Relaxed structures from a DFT study of the coincidence interface of C54 TiSi2(001) with Ti-terminated TiN(111)

They can include metastable forms and reference structures, such as a clean host or a free molecule. Learned potentials proposed many of the starting structures, and made any amorphous part.

A slab (N57Si58Ti105), relaxed in r2SCAN with the first 38 atoms held:
220
Lattice="11.873 4.1324 0 2.3153 12.3972 0 0 0 29.1016" pbc="T T F"
N 1.499 0.725 21.88
N 5.995 2.9 21.88
N 3.114 3.117 21.88
N 10.491 5.075 21.88
N 7.61 5.292 21.88
N 4.729 5.51 21.88
N 1.849 5.727 21.88
N 12.106 7.467 21.88
N 9.226 7.685 21.88
N 6.345 7.902 21.88
N 3.464 8.12 21.88
N 10.841 10.077 21.88
N 7.96 10.295 21.88
N 5.079 10.512 21.88
N 2.199 10.73 21.88
N 12.456 12.47 21.88
N 9.576 12.687 21.88
N 6.695 12.905 21.88
N 11.191 15.08 21.88
Ti 0 0 23.102
Ti 4.496 2.175 23.102
Ti 1.615 2.392 23.102
Ti 8.992 4.35 23.102
Ti 6.111 4.567 23.102
Ti 3.231 4.785 23.102
Ti 10.608 6.742 23.102
Ti 7.727 6.96 23.102
Ti 4.846 7.177 23.102
Ti 1.965 7.395 23.102
Ti 12.223 9.135 23.102
Ti 9.342 9.352 23.102
Ti 6.461 9.57 23.102
Ti 3.581 9.787 23.102
Ti 10.958 11.745 23.102
Ti 8.077 11.962 23.102
Ti 5.196 12.18 23.102
Ti 12.573 14.137 23.102
Ti 9.692 14.355 23.102
Si 9.571 11.425 6.403
Si 5.352 8.297 6.53
Si 5.263 11.959 6.471
Si 0.729 0.538 6.57
Si 7.499 4.792 6.598
Si 7.585 7.382 6.592
Si 12.835 12.898 6.615
Si 12.902 15.435 6.644
Si 5.682 3.021 6.651
Si 0.782 3.174 6.716
Si 2.624 4.842 6.728
Ti 10.119 6.017 6.665
Si 9.688 8.948 6.694
Si 7.639 12.827 6.691
Ti 10.188 13.993 6.675
Ti 3.147 2.1 6.774
Ti 5.143 5.776 6.761
Si 2.955 7.435 6.773
Ti 3.345 10.13 6.828
Ti 7.289 10.101 6.825
Ti 12.269 10.29 6.842
Ti 9.024 3.954 8.44
Ti 4.195 3.93 8.733
Si 11.371 5.303 8.738
Si 8.826 6.771 8.695
Ti 11.196 8.074 8.7
Si 6.69 2.467 8.81
Si 6.56 5.268 8.816
Ti 4.141 12.179 8.835
Si 11.378 13.354 8.752
Si 1.799 2.583 8.868
Si 1.716 5.329 8.931
Si 4.079 6.682 8.924
Ti 6.461 8.034 8.911
Si 8.826 9.478 8.901
Ti 8.898 12.161 8.874
Si 6.574 13.523 8.885
Si 13.662 14.895 8.88
Ti 1.8 8.066 9.047
Si 6.446 10.825 9.018
Si 11.15 10.829 8.966
Si 4.119 9.492 9.115
Si 11.214 14.97 10.504
Si 8.894 5.288 10.596
Si 1.65 1.165 10.855
Si 4.357 2.582 10.863
Si 11.152 6.673 10.855
Si 11.357 9.448 10.937
Ti 6.662 3.87 11.004
Ti 11.161 4.012 10.999
Si 4.279 5.279 10.963
Si 6.522 6.552 11.02
Ti 8.836 8.037 11.033
Si 9.038 13.519 11.006
Ti 1.81 3.874 11.063
Si 1.834 6.578 11.108
Si 6.521 9.469 11.061
Si 8.857 10.784 11.098
Si 4.011 10.944 11.124
Ti 6.513 12.205 11.149
Ti 4.167 8.046 11.171
Ti 11.295 12.144 11.228
Si 13.446 13.706 11.165
Si 3.016 1.935 12.696
Ti 8.25 5.844 12.894
Si 11.422 8.122 12.943
Ti 11.233 14.907 12.911
Ti 0.46 1.792 12.99
Ti 7.933 14.245 13.039
Ti 3.194 5.956 13.144
Ti 5.259 10.207 13.186
Ti 10.191 10.195 13.181
Ti 2.439 10.741 13.198
Si 6.653 8.093 13.289
Si 7.79 10.475 13.368
Si 12.611 10.655 13.361
Si 9.938 12.705 13.512
Si 12.639 12.94 13.486
Si 10.411 4.475 13.631
Si 5.731 5.935 13.642
Si 3.478 8.388 13.646
Si 6.989 3.828 13.676
Si 1.899 3.885 13.672
Si 4.489 3.891 13.663
Si 9.059 8.03 13.688
Si 4.098 12.378 13.844
Si 6.474 12.427 13.793
Ti 10.551 6.702 15.536
Ti 7.665 6.964 15.643
Ti 1.994 7.428 15.619
Ti 12.25 9.155 15.57
Ti 8.168 11.976 15.628
Ti 0.016 0.026 15.748
Ti 4.495 2.143 15.72
Ti 1.626 2.334 15.732
Ti 8.918 4.335 15.685
Ti 4.819 7.213 15.698
Ti 6.498 9.575 15.696
Ti 3.611 9.853 15.733
Ti 11.028 11.742 15.688
Ti 12.585 14.218 15.68
Ti 9.696 14.368 15.651
Ti 6.058 4.566 15.841
Ti 3.229 4.744 15.775
Ti 9.342 9.372 15.773
Ti 5.255 12.136 15.948
N 9.091 6.021 16.837
N 10.737 8.392 16.82
N 11.094 13.427 16.845
N 3.013 1.449 16.945
N 7.481 3.613 16.928
N 1.717 4.046 16.906
N 11.974 5.823 16.874
N 6.21 6.252 16.939
N 3.349 6.455 16.892
N 7.848 8.615 16.898
N 4.983 8.862 16.897
N 2.085 9.085 16.86
N 12.373 10.794 16.854
N 9.503 11.033 16.886
N 8.208 13.633 16.89
N 12.673 15.828 16.89
N 4.594 3.817 16.982
N 6.661 11.209 16.954
N 3.693 11.458 16.973
Ti 6.002 2.894 18.14
Ti 3.11 3.096 18.149
Ti 10.485 5.081 18.094
Ti 7.616 5.298 18.121
Ti 1.843 5.735 18.096
Ti 12.091 7.47 18.079
Ti 9.235 7.668 18.084
Ti 6.353 7.902 18.118
Ti 3.456 8.127 18.107
Ti 10.871 10.07 18.09
Ti 7.987 10.303 18.139
Ti 2.199 10.742 18.128
Ti 12.466 12.475 18.093
Ti 9.603 12.686 18.096
Ti 11.188 15.081 18.111
Ti 1.497 0.729 18.165
Ti 4.715 5.52 18.154
Ti 5.088 10.499 18.166
Ti 6.725 12.902 18.157
N 4.499 2.174 19.417
N 1.602 2.4 19.407
N 11.861 4.138 19.405
N 8.992 4.353 19.39
N 6.112 4.57 19.403
N 3.224 4.789 19.403
N 10.607 6.745 19.38
N 7.735 6.963 19.391
N 4.843 7.186 19.398
N 1.966 7.397 19.383
N 12.226 9.132 19.381
N 9.363 9.342 19.383
N 6.478 9.565 19.404
N 3.577 9.787 19.402
N 10.97 11.741 19.378
N 8.102 11.959 19.404
N 5.205 12.182 19.419
N 12.57 14.133 19.387
N 9.701 14.351 19.396
Ti 2.998 1.449 20.699
Ti 7.497 3.627 20.686
Ti 4.614 3.842 20.692
Ti 1.728 4.063 20.678
Ti 11.986 5.804 20.681
Ti 9.111 6.021 20.676
Ti 6.231 6.235 20.685
Ti 3.344 6.456 20.684
Ti 10.727 8.411 20.673
Ti 7.851 8.625 20.683
Ti 4.965 8.843 20.687
Ti 2.082 9.062 20.68
Ti 12.342 10.804 20.67
Ti 9.468 11.02 20.679
Ti 6.585 11.236 20.692
Ti 3.696 11.455 20.693
Ti 11.078 13.412 20.682
Ti 8.2 13.627 20.683
Ti 12.688 15.808 20.682

A slab (N57Si56Ti104), relaxed in r2SCAN with the first 38 atoms held:
217
Lattice="11.873 4.1324 0 2.3153 12.3972 0 0 0 29.1016" pbc="T T F"
N 1.499 0.725 21.88
N 5.995 2.9 21.88
N 3.114 3.117 21.88
N 10.491 5.075 21.88
N 7.61 5.292 21.88
N 4.729 5.51 21.88
N 1.849 5.727 21.88
N 12.106 7.467 21.88
N 9.226 7.685 21.88
N 6.345 7.902 21.88
N 3.464 8.12 21.88
N 10.841 10.077 21.88
N 7.96 10.295 21.88
N 5.079 10.512 21.88
N 2.199 10.73 21.88
N 12.456 12.47 21.88
N 9.576 12.687 21.88
N 6.695 12.905 21.88
N 11.191 15.08 21.88
Ti 0 0 23.102
Ti 4.496 2.175 23.102
Ti 1.615 2.392 23.102
Ti 8.992 4.35 23.102
Ti 6.111 4.567 23.102
Ti 3.231 4.785 23.102
Ti 10.608 6.742 23.102
Ti 7.727 6.96 23.102
Ti 4.846 7.177 23.102
Ti 1.965 7.395 23.102
Ti 12.223 9.135 23.102
Ti 9.342 9.352 23.102
Ti 6.461 9.57 23.102
Ti 3.581 9.787 23.102
Ti 10.958 11.745 23.102
Ti 8.077 11.962 23.102
Ti 5.196 12.18 23.102
Ti 12.573 14.137 23.102
Ti 9.692 14.355 23.102
Ti 3.073 2.276 6.897
Si 3.173 4.986 6.885
Si 9.999 9.23 6.901
Si 10.328 11.848 6.904
Si 5.28 11.961 6.885
Si 0.724 0.823 6.963
Si 0.9 3.642 6.978
Si 5.424 3.727 6.966
Si 10.099 3.715 6.973
Si 7.914 4.964 6.973
Ti 5.556 6.426 7
Ti 10.287 6.399 6.993
Si 3.259 7.639 6.952
Si 8.036 7.625 6.985
Si 5.193 9.299 6.953
Ti 2.9 10.521 6.998
Ti 7.724 10.524 6.959
Ti 12.602 10.55 6.962
Si 7.56 13.298 6.975
Si 12.295 13.453 6.984
Ti 10.043 14.676 6.992
Si 1.936 5.715 9.037
Ti 1.846 8.489 8.982
Ti 6.607 8.454 8.984
Ti 11.378 8.475 8.981
Si 6.519 11.23 9.033
Ti 8.951 12.603 8.981
Si 4.286 1.661 9.085
Si 1.86 2.887 9.09
Si 6.557 2.975 9.139
Ti 4.261 4.356 9.136
Si 6.711 5.694 9.147
Si 11.46 5.706 9.139
Si 9.003 7.037 9.148
Si 4.249 7.066 9.099
Si 8.996 9.837 9.051
Si 4.205 9.88 9.097
Si 11.334 11.241 9.056
Ti 4.196 12.593 9.138
Si 11.326 14.034 9.147
Ti 9.009 4.339 9.203
Si 13.622 15.377 9.152
Si 1.785 7.095 11.141
Si 6.666 9.856 11.145
Si 11.359 9.859 11.133
Si 8.965 11.214 11.133
Ti 1.898 4.324 11.166
Si 6.546 7.103 11.244
Si 11.306 7.143 11.192
Ti 4.231 8.475 11.186
Ti 6.566 12.618 11.156
Si 9.024 13.938 11.186
Si 1.939 1.57 11.308
Si 4.213 2.974 11.299
Si 9.055 5.742 11.338
Si 4.264 5.764 11.27
Ti 8.971 8.48 11.261
Si 1.912 9.835 11.25
Si 4.186 11.182 11.264
Ti 11.348 12.594 11.269
Si 11.282 15.327 11.339
Ti 6.598 4.347 11.368
Ti 11.416 4.335 11.363
Si 12.468 9.083 13.116
Si 7.84 11.952 13.115
Ti 0.566 2.286 13.305
Ti 5.58 2.278 13.292
Ti 2.877 6.339 13.275
Ti 10.175 10.529 13.273
Ti 5.524 10.584 13.283
Ti 7.721 6.288 13.367
Si 5.475 7.953 13.367
Si 3.027 8.968 13.381
Ti 12.615 14.783 13.372
Si 2.914 3.546 13.506
Si 7.874 3.588 13.529
Si 10.103 7.898 13.519
Si 7.839 9.134 13.522
Si 3.316 11.834 13.528
Si 12.482 12.02 13.54
Si 10.137 13.142 13.54
Si 5.604 13.346 13.49
Si 10.166 5.083 13.555
Si 5.122 5.187 13.555
Ti 12.191 9.137 15.584
Ti 8.107 11.97 15.596
Ti 4.463 2.171 15.712
Ti 1.661 2.408 15.735
Ti 11.795 4.175 15.735
Ti 9.001 4.349 15.723
Ti 6.207 4.533 15.729
Ti 3.31 4.809 15.695
Ti 10.598 6.694 15.682
Ti 4.867 7.104 15.662
Ti 1.993 7.448 15.69
Ti 9.352 9.332 15.747
Ti 6.445 9.523 15.684
Ti 3.572 9.875 15.657
Ti 10.96 11.767 15.74
Ti 5.148 12.16 15.702
Ti 9.707 14.399 15.69
Ti 7.749 6.986 15.847
Ti 12.564 14.116 15.862
N 1.744 4.086 16.842
N 6.581 11.231 16.846
N 2.998 1.433 16.907
N 4.64 3.842 16.89
N 12.003 5.818 16.912
N 9.121 6.02 16.939
N 6.238 6.222 16.911
N 3.357 6.462 16.895
N 10.741 8.4 16.885
N 7.844 8.653 16.936
N 4.952 8.829 16.859
N 2.117 9.072 16.901
N 12.361 10.798 16.857
N 9.455 11.024 16.883
N 3.665 11.48 16.913
N 11.052 13.413 16.935
N 8.189 13.625 16.868
N 7.522 3.617 16.952
N 12.68 15.802 16.955
Ti 1.505 0.728 18.124
Ti 5.992 2.894 18.112
Ti 3.122 3.115 18.118
Ti 10.49 5.08 18.139
Ti 4.748 5.51 18.122
Ti 1.852 5.722 18.08
Ti 12.112 7.481 18.095
Ti 9.237 7.701 18.145
Ti 6.343 7.908 18.131
Ti 3.465 8.127 18.103
Ti 10.857 10.084 18.096
Ti 7.954 10.303 18.104
Ti 5.08 10.509 18.092
Ti 2.212 10.726 18.145
Ti 12.47 12.463 18.139
Ti 9.572 12.688 18.112
Ti 6.69 12.896 18.093
Ti 7.614 5.289 18.151
Ti 11.185 15.074 18.159
N 0.003 0.004 19.409
N 4.495 2.169 19.39
N 1.62 2.399 19.392
N 8.998 4.353 19.417
N 6.11 4.561 19.405
N 3.233 4.787 19.386
N 10.619 6.75 19.401
N 7.729 6.967 19.407
N 4.849 7.175 19.396
N 1.974 7.39 19.392
N 12.229 9.141 19.382
N 9.346 9.363 19.394
N 6.46 9.575 19.391
N 3.59 9.786 19.397
N 10.955 11.742 19.394
N 8.072 11.964 19.389
N 5.2 12.178 19.389
N 12.578 14.13 19.416
N 9.687 14.348 19.407
Ti 3.001 1.451 20.683
Ti 7.492 3.624 20.687
Ti 4.613 3.842 20.683
Ti 1.734 4.063 20.678
Ti 11.995 5.805 20.685
Ti 9.112 6.02 20.693
Ti 6.228 6.236 20.691
Ti 3.348 6.453 20.676
Ti 10.729 8.413 20.68
Ti 7.844 8.631 20.689
Ti 4.963 8.847 20.678
Ti 2.086 9.061 20.691
Ti 12.343 10.801 20.676
Ti 9.461 11.019 20.679
Ti 6.578 11.238 20.677
Ti 3.702 11.456 20.683
Ti 11.075 13.408 20.692
Ti 8.193 13.628 20.678
Ti 12.692 15.805 20.694

A slab (N57Si56Ti104), relaxed in r2SCAN with the first 38 atoms held:
217
Lattice="11.873 4.1324 0 2.3153 12.3972 0 0 0 29.1016" pbc="T T F"
N 1.499 0.725 21.88
N 5.995 2.9 21.88
N 3.114 3.117 21.88
N 10.491 5.075 21.88
N 7.61 5.292 21.88
N 4.729 5.51 21.88
N 1.849 5.727 21.88
N 12.106 7.467 21.88
N 9.226 7.685 21.88
N 6.345 7.902 21.88
N 3.464 8.12 21.88
N 10.841 10.077 21.88
N 7.96 10.295 21.88
N 5.079 10.512 21.88
N 2.199 10.73 21.88
N 12.456 12.47 21.88
N 9.576 12.687 21.88
N 6.695 12.905 21.88
N 11.191 15.08 21.88
Ti 0 0 23.102
Ti 4.496 2.175 23.102
Ti 1.615 2.392 23.102
Ti 8.992 4.35 23.102
Ti 6.111 4.567 23.102
Ti 3.231 4.785 23.102
Ti 10.608 6.742 23.102
Ti 7.727 6.96 23.102
Ti 4.846 7.177 23.102
Ti 1.965 7.395 23.102
Ti 12.223 9.135 23.102
Ti 9.342 9.352 23.102
Ti 6.461 9.57 23.102
Ti 3.581 9.787 23.102
Ti 10.958 11.745 23.102
Ti 8.077 11.962 23.102
Ti 5.196 12.18 23.102
Ti 12.573 14.137 23.102
Ti 9.692 14.355 23.102
Ti 3.308 1.227 6.934
Si 1.044 2.473 6.923
Si 7.744 4.033 6.934
Si 8.1 6.629 6.916
Si 10.094 8.221 6.949
Ti 7.861 9.483 6.912
Si 5.556 10.894 6.929
Si 10.262 10.925 6.942
Si 3.196 12.189 6.887
Si 8.08 12.159 6.872
Si 5.796 2.403 6.954
Si 2.985 4.128 6.976
Ti 10.389 5.337 6.969
Ti 5.486 5.359 7.024
Si 3.083 6.761 6.968
Si 5.361 8.112 7.045
Ti 3.182 9.454 6.976
Ti 12.584 9.462 7.01
Si 12.725 12.149 7
Ti 10.419 13.624 6.991
Si 12.896 14.947 7.028
Ti 4.413 3.309 8.979
Ti 9.16 3.258 9.009
Si 11.606 4.613 9.042
Ti 6.746 7.388 9.036
Ti 11.51 7.409 8.951
Si 6.798 12.917 9.031
Si 2.054 1.899 9.07
Si 2.009 4.695 9.144
Si 6.791 4.675 9.086
Si 9.126 6.004 9.054
Si 4.292 6.056 9.15
Si 9.112 8.854 9.077
Si 6.67 10.117 9.052
Si 11.408 10.183 9.14
Ti 4.374 11.541 9.073
Ti 9.107 11.542 9.138
Si 9.119 14.258 9.103
Ti 1.977 7.396 9.202
Si 4.392 8.804 9.178
Si 1.961 10.096 9.163
Si 11.559 12.899 9.155
Si 4.349 1.906 11.122
Si 11.524 6.016 11.118
Ti 9.115 7.423 11.147
Ti 6.783 3.282 11.183
Si 4.463 4.649 11.248
Si 9.225 4.654 11.169
Si 6.733 6.005 11.233
Si 11.567 8.736 11.174
Si 4.29 10.216 11.243
Ti 6.753 11.52 11.163
Si 4.359 12.943 11.172
Ti 2.028 3.268 11.271
Si 1.945 5.992 11.34
Si 2.031 8.797 11.345
Si 6.797 8.769 11.253
Si 9.065 10.161 11.295
Si 9.122 12.96 11.268
Si 11.402 14.297 11.261
Ti 13.838 15.68 11.27
Ti 4.394 7.4 11.368
Ti 11.454 11.543 11.371
Si 10.39 6.744 13.1
Si 5.471 12.121 13.139
Ti 0.849 1.197 13.285
Ti 8.063 5.391 13.272
Ti 5.438 9.456 13.303
Ti 10.436 9.466 13.287
Ti 7.734 13.544 13.272
Si 5.561 3.782 13.359
Ti 3.288 5.462 13.37
Ti 12.585 13.491 13.376
Si 10.32 15.157 13.38
Si 0.812 3.81 13.541
Si 10.376 3.953 13.517
Si 5.856 6.627 13.52
Si 8.147 8.137 13.484
Si 7.787 10.724 13.499
Si 12.725 10.784 13.529
Si 3.1 10.955 13.52
Si 3.145 2.718 13.558
Si 3.148 8.148 13.562
Si 9.975 12.375 13.556
Ti 10.634 6.746 15.589
Ti 5.159 12.177 15.594
Ti 4.523 2.225 15.692
Ti 1.616 2.413 15.745
Ti 8.973 4.302 15.681
Ti 6.106 4.656 15.651
Ti 7.681 6.943 15.696
Ti 4.77 7.22 15.733
Ti 1.978 7.395 15.723
Ti 12.236 9.181 15.691
Ti 9.312 9.35 15.71
Ti 6.51 9.587 15.736
Ti 3.571 9.742 15.685
Ti 11.055 11.713 15.729
Ti 8.156 11.987 15.694
Ti 2.324 12.377 15.744
Ti 9.714 14.279 15.663
Ti 3.219 4.76 15.855
Ti 12.593 14.161 15.856
N 9.111 6.011 16.844
N 6.59 11.264 16.843
N 3.019 1.445 16.859
N 7.481 3.609 16.859
N 4.647 3.852 16.896
N 1.71 4.061 16.935
N 11.983 5.803 16.883
N 6.196 6.26 16.909
N 10.72 8.404 16.866
N 7.846 8.611 16.906
N 4.978 8.863 16.911
N 2.094 9.064 16.942
N 9.486 11.02 16.889
N 3.711 11.445 16.89
N 11.083 13.398 16.915
N 8.203 13.638 16.896
N 12.689 15.832 16.935
N 3.339 6.448 16.953
N 12.369 10.795 16.953
Ti 1.514 0.732 18.098
Ti 5.995 2.906 18.102
Ti 3.128 3.11 18.139
Ti 10.484 5.082 18.104
Ti 7.611 5.29 18.089
Ti 4.742 5.505 18.142
Ti 12.101 7.469 18.112
Ti 9.222 7.677 18.091
Ti 6.351 7.905 18.122
Ti 3.464 8.125 18.139
Ti 10.838 10.071 18.112
Ti 7.967 10.293 18.117
Ti 5.086 10.524 18.097
Ti 2.21 10.746 18.146
Ti 9.594 12.687 18.124
Ti 6.697 12.899 18.083
Ti 11.188 15.086 18.132
Ti 1.843 5.721 18.158
Ti 12.461 12.466 18.154
N 0.003 0.012 19.394
N 4.504 2.17 19.392
N 1.612 2.391 19.394
N 8.99 4.356 19.39
N 6.121 4.566 19.395
N 3.236 4.778 19.415
N 10.602 6.745 19.388
N 7.73 6.958 19.387
N 4.85 7.181 19.407
N 1.972 7.398 19.417
N 12.218 9.128 19.406
N 9.342 9.347 19.389
N 6.466 9.576 19.392
N 3.592 9.794 19.402
N 10.956 11.738 19.406
N 8.078 11.964 19.387
N 5.202 12.186 19.383
N 12.575 14.144 19.409
N 9.694 14.353 19.396
Ti 3.001 1.449 20.677
Ti 7.493 3.627 20.678
Ti 4.617 3.842 20.69
Ti 1.732 4.055 20.691
Ti 11.991 5.799 20.679
Ti 9.109 6.018 20.677
Ti 6.233 6.235 20.683
Ti 3.35 6.452 20.694
Ti 10.723 8.408 20.678
Ti 7.847 8.628 20.682
Ti 4.968 8.85 20.685
Ti 2.085 9.065 20.694
Ti 12.339 10.801 20.688
Ti 9.459 11.019 20.684
Ti 6.581 11.24 20.678
Ti 3.702 11.458 20.68
Ti 11.074 13.414 20.692
Ti 8.194 13.63 20.676
Ti 12.69 15.809 20.689

A periodic cell (N57Si84Ti118), relaxed in r2SCAN with the first 259 atoms held:
259
Lattice="11.873 4.1324 -0.0061 2.3153 12.3972 -0.012 -0.4838 -0.2858 22.7454" pbc="T T T"
Si 2.147 9.683 1.019
Ti 11.27 4.298 1.273
Si 3.974 3.016 1.034
Si 9.01 5.826 1.041
Si 6.671 6.964 1.027
Si 11.321 9.864 1.029
Si 9.031 11.097 1.042
Si 8.976 13.909 1.012
Si 11.287 15.398 1.05
Si 1.691 1.511 1.074
Si 4.344 11.32 1.058
Ti 6.559 4.199 1.198
Si 4.253 5.884 1.17
Si 1.804 6.909 1.176
Ti 6.701 12.576 1.244
Ti 11.403 12.707 1.197
Ti 1.768 4.267 1.26
Ti 4.387 8.52 1.281
Ti 8.982 8.457 1.266
Si 11.32 7.021 1.437
Si 6.672 9.906 1.423
Ti 5.419 2.257 3.209
Ti 12.557 14.651 3.217
Si 3.08 3.667 3.313
Si 7.86 3.655 3.278
Si 5.363 4.999 3.29
Ti 7.802 6.38 3.304
Si 3.03 9.105 3.323
Ti 10.181 10.515 3.285
Si 3.067 11.895 3.31
Si 7.845 11.867 3.334
Si 12.608 11.914 3.283
Si 5.345 13.265 3.28
Si 10.111 13.259 3.266
Ti 0.708 2.225 3.404
Si 10.125 5.026 3.375
Ti 3.048 6.384 3.366
Si 5.482 7.765 3.389
Si 10.172 7.772 3.409
Si 7.803 9.113 3.399
Si 12.496 9.122 3.359
Ti 5.39 10.538 3.387
Ti 3.06 2.252 5.44
Si 5.485 3.629 5.424
Ti 12.547 10.542 5.45
Si 10.213 11.932 5.422
Si 7.722 13.274 5.412
Si 12.481 13.279 5.426
Ti 10.139 14.651 5.436
Si 0.647 0.831 5.508
Si 10.239 3.632 5.471
Si 0.717 3.651 5.481
Si 3.022 4.989 5.472
Si 7.766 4.97 5.472
Ti 5.432 6.354 5.483
Ti 10.183 6.373 5.521
Si 3.079 7.774 5.477
Si 7.837 7.75 5.497
Si 5.395 9.122 5.488
Si 10.145 9.15 5.473
Ti 3.029 10.518 5.471
Ti 7.798 10.525 5.484
Si 5.442 11.94 5.48
Ti 8.97 12.597 7.541
Si 4.318 1.609 7.567
Si 1.838 2.897 7.583
Si 6.599 2.94 7.603
Ti 4.251 4.319 7.592
Ti 9.014 4.318 7.627
Si 1.885 5.715 7.574
Si 6.672 5.691 7.636
Si 8.94 7.038 7.64
Si 4.201 7.063 7.585
Ti 6.606 8.427 7.606
Ti 11.355 8.445 7.579
Ti 1.848 8.483 7.579
Si 4.258 9.848 7.59
Si 9.009 9.82 7.589
Si 6.564 11.187 7.581
Si 11.316 11.22 7.566
Ti 4.22 12.585 7.622
Si 11.387 13.999 7.59
Si 13.668 15.341 7.632
Si 11.431 5.696 7.65
Ti 1.89 4.299 9.676
Si 4.25 5.732 9.739
Si 1.799 7.072 9.673
Si 11.308 7.103 9.729
Ti 4.232 8.453 9.696
Si 6.658 9.848 9.697
Si 11.35 9.857 9.664
Si 4.2 11.17 9.749
Si 8.982 11.197 9.653
Ti 6.573 12.612 9.658
Si 9.029 13.944 9.687
Si 1.936 1.571 9.782
Si 4.213 2.942 9.752
Ti 6.596 4.319 9.845
Ti 11.418 4.316 9.847
Si 9.042 5.711 9.796
Si 6.545 7.056 9.779
Ti 8.973 8.454 9.777
Si 1.917 9.838 9.773
Ti 11.352 12.59 9.758
Si 11.293 15.315 9.785
Si 12.48 9.061 11.634
Si 7.834 11.948 11.625
Ti 0.58 2.26 11.818
Ti 5.568 2.275 11.783
Ti 2.892 6.318 11.781
Ti 10.172 10.512 11.797
Ti 5.513 10.571 11.802
Ti 7.75 6.264 11.865
Si 5.476 7.928 11.886
Si 3.027 8.953 11.892
Ti 12.596 14.773 11.864
Si 2.936 3.517 12.004
Si 7.867 3.572 12.012
Si 5.132 5.154 12.043
Si 10.123 7.873 12.02
Si 7.832 9.106 12.033
Si 3.308 11.822 12.029
Si 12.482 12.008 12.036
Si 10.144 13.144 12.021
Si 5.59 13.326 11.987
Si 10.176 5.063 12.05
Ti 12.172 9.111 14.094
Ti 8.092 11.941 14.097
Ti -0.088 0.024 14.238
Ti 4.45 2.148 14.208
Ti 1.651 2.387 14.248
Ti 8.993 4.331 14.216
Ti 6.197 4.513 14.227
Ti 3.294 4.788 14.199
Ti 10.588 6.671 14.191
Ti 4.85 7.083 14.171
Ti 1.981 7.426 14.194
Ti 6.432 9.499 14.197
Ti 3.564 9.858 14.167
Ti 10.947 11.744 14.234
Ti 5.137 12.139 14.209
Ti 9.696 14.378 14.181
Ti 9.34 9.306 14.253
Ti 7.734 6.965 14.351
Ti 12.555 14.095 14.359
N 1.73 4.066 15.346
N 2.987 1.412 15.411
N 0.12 1.665 15.427
N 7.512 3.596 15.445
N 4.626 3.821 15.384
N 9.11 6 15.444
N 6.223 6.203 15.412
N 3.341 6.442 15.401
N 10.727 8.373 15.396
N 7.831 8.627 15.445
N 4.938 8.805 15.369
N 2.107 9.051 15.403
N 12.349 10.776 15.359
N 9.442 10.996 15.383
N 6.567 11.205 15.353
N 3.655 11.46 15.422
N 11.041 13.393 15.426
N 8.175 13.601 15.362
N 12.671 15.782 15.453
Ti 1.492 0.706 16.633
Ti 5.979 2.872 16.601
Ti 3.107 3.095 16.624
Ti 7.603 5.271 16.648
Ti 4.733 5.488 16.62
Ti 1.84 5.7 16.591
Ti 12.104 7.459 16.612
Ti 6.329 7.885 16.65
Ti 3.453 8.106 16.619
Ti 10.846 10.06 16.595
Ti 7.939 10.276 16.616
Ti 5.067 10.483 16.608
Ti 12.457 12.443 16.634
Ti 9.559 12.665 16.6
Ti 6.675 12.869 16.594
Ti 10.481 5.061 16.651
Ti 9.225 7.68 16.66
Ti 2.2 10.705 16.653
Ti 11.176 15.056 16.656
N -0.008 -0.011 17.925
N 4.484 2.144 17.882
N 1.606 2.38 17.908
N 8.993 4.339 17.917
N 6.096 4.545 17.892
N 3.214 4.768 17.891
N 10.612 6.724 17.919
N 7.723 6.945 17.921
N 4.83 7.157 17.909
N 1.961 7.373 17.899
N 12.22 9.117 17.894
N 9.332 9.331 17.904
N 6.444 9.545 17.914
N 3.577 9.763 17.916
N 10.941 11.717 17.886
N 8.052 11.938 17.889
N 5.186 12.15 17.899
N 12.568 14.118 17.915
N 9.671 14.324 17.89
Ti 9.439 10.983 19.147
Ti 2.984 1.427 19.174
Ti 0.116 1.661 19.219
Ti 7.488 3.606 19.151
Ti 4.591 3.825 19.154
Ti 1.724 4.047 19.199
Ti 9.105 5.998 19.208
Ti 6.207 6.22 19.173
Ti 3.339 6.425 19.188
Ti 10.725 8.387 19.192
Ti 7.818 8.602 19.213
Ti 4.951 8.83 19.216
Ti 2.058 9.042 19.187
Ti 12.335 10.778 19.158
Ti 6.561 11.204 19.195
Ti 3.684 11.435 19.183
Ti 11.061 13.391 19.159
Ti 8.183 13.602 19.156
Ti 12.685 15.79 19.206
N 1.489 0.721 20.396
N 5.993 2.881 20.354
N 3.136 3.07 20.386
N 10.489 5.062 20.445
N 7.623 5.269 20.381
N 4.684 5.479 20.404
N 1.853 5.725 20.439
N 9.222 7.666 20.425
N 6.315 7.886 20.449
N 3.45 8.088 20.406
N 10.833 10.036 20.362
N 7.937 10.29 20.412
N 2.166 10.709 20.423
N 12.441 12.46 20.395
N 9.554 12.662 20.363
N 6.671 12.865 20.386
N 11.152 15.067 20.362
N 12.097 7.457 20.454
N 5.061 10.464 20.461
Ti 6.109 4.567 21.447
Ti 10.93 11.698 21.456
Ti 0.026 -0.016 21.599
Ti 4.564 2.109 21.568
Ti 1.655 2.391 21.598
Ti 8.968 4.285 21.626
Ti 3.227 4.673 21.641
Ti 7.717 6.919 21.574
Ti 4.81 7.104 21.613
Ti 1.941 7.447 21.635
Ti 12.232 9.164 21.61
Ti 9.324 9.356 21.555
Ti 3.497 9.743 21.609
Ti 8.077 11.992 21.617
Ti 5.141 12.143 21.559
Ti 12.467 14.15 21.58
Ti 9.672 14.332 21.591
Ti 10.572 6.721 21.711
Ti 6.492 9.552 21.714
